Relaxed surfaces of InSb3O6 (Pbca)

Miller indices refer to the conventional cell with roughly a = 46.4 Å, b = 5.1 Å, c = 5.4 Å. A slab's termination, or an adsorbate's site, needn't be the most stable one. Unless it was free, the lattice is the bulk crystal's, which may come from another functional.

A (100) slab (8 In, 48 O and 24 Sb atoms), relaxed in r2SCAN+rVV10:
80
Lattice="5.0837 0 0 0 5.4082 0 0 0 59.3327" pbc="T T F"
O 1.824 1.695 7.196
O 0.718 4.399 7.196
Sb 0.27 0.75 7.946
Sb 2.271 3.454 7.946
O 1.115 0.115 9.618
O 1.427 2.819 9.618
Sb 2.295 0.971 11.054
Sb 0.247 3.675 11.054
O 0.813 1.942 11.948
O 1.728 4.646 11.948
O 3.323 0.777 13.303
O 4.302 3.481 13.303
Sb 4.844 1.717 14.179
Sb 2.782 4.421 14.179
O 3.73 2.579 15.668
O 3.896 5.283 15.668
In 2.83 1.216 17.059
In 4.795 3.92 17.059
O 1.254 2.565 17.587
O 1.288 5.269 17.587
O 3.796 2.565 18.513
O 3.829 5.269 18.513
In 0.289 1.215 19.041
In 2.253 3.919 19.041
O 1.193 2.573 20.432
O 1.349 5.277 20.432
Sb 2.299 1.721 21.927
Sb 0.243 4.425 21.927
O 0.769 0.788 22.789
O 1.773 3.492 22.789
O 3.314 1.936 24.201
O 4.312 4.64 24.201
Sb 4.848 0.991 25.059
Sb 2.778 3.695 25.059
O 3.807 0.126 26.573
O 3.819 2.83 26.573
Sb 2.777 0.984 28.096
Sb 4.848 3.688 28.096
O 4.315 1.929 28.947
O 3.311 4.633 28.947
O 1.773 0.775 30.386
O 0.769 3.479 30.386
Sb 0.236 1.72 31.237
Sb 2.306 4.424 31.237
O 1.265 2.578 32.76
O 1.277 5.282 32.76
Sb 2.306 1.714 34.274
Sb 0.236 4.418 34.274
O 0.772 0.768 35.131
O 1.77 3.473 35.131
O 3.311 1.916 36.544
O 4.315 4.621 36.544
Sb 4.841 0.983 37.405
Sb 2.785 3.687 37.405
O 3.735 0.131 38.901
O 3.891 2.835 38.901
In 2.831 1.49 40.291
In 4.795 4.194 40.291
O 1.255 0.139 40.819
O 1.287 2.844 40.819
O 3.796 0.139 41.746
O 3.83 2.843 41.746
In 0.288 1.488 42.274
In 2.254 4.192 42.274
O 1.188 0.125 43.665
O 1.354 2.829 43.665
Sb 2.302 0.987 45.154
Sb 0.24 3.692 45.154
O 0.782 1.927 46.03
O 1.76 4.631 46.03
O 3.355 0.762 47.385
O 4.27 3.466 47.385
Sb 4.836 1.733 48.279
Sb 2.789 4.437 48.279
O 3.656 2.589 49.715
O 3.969 5.293 49.715
Sb 2.812 1.954 51.387
Sb 4.813 4.658 51.387
O 4.366 1.01 52.137
O 3.26 3.714 52.137
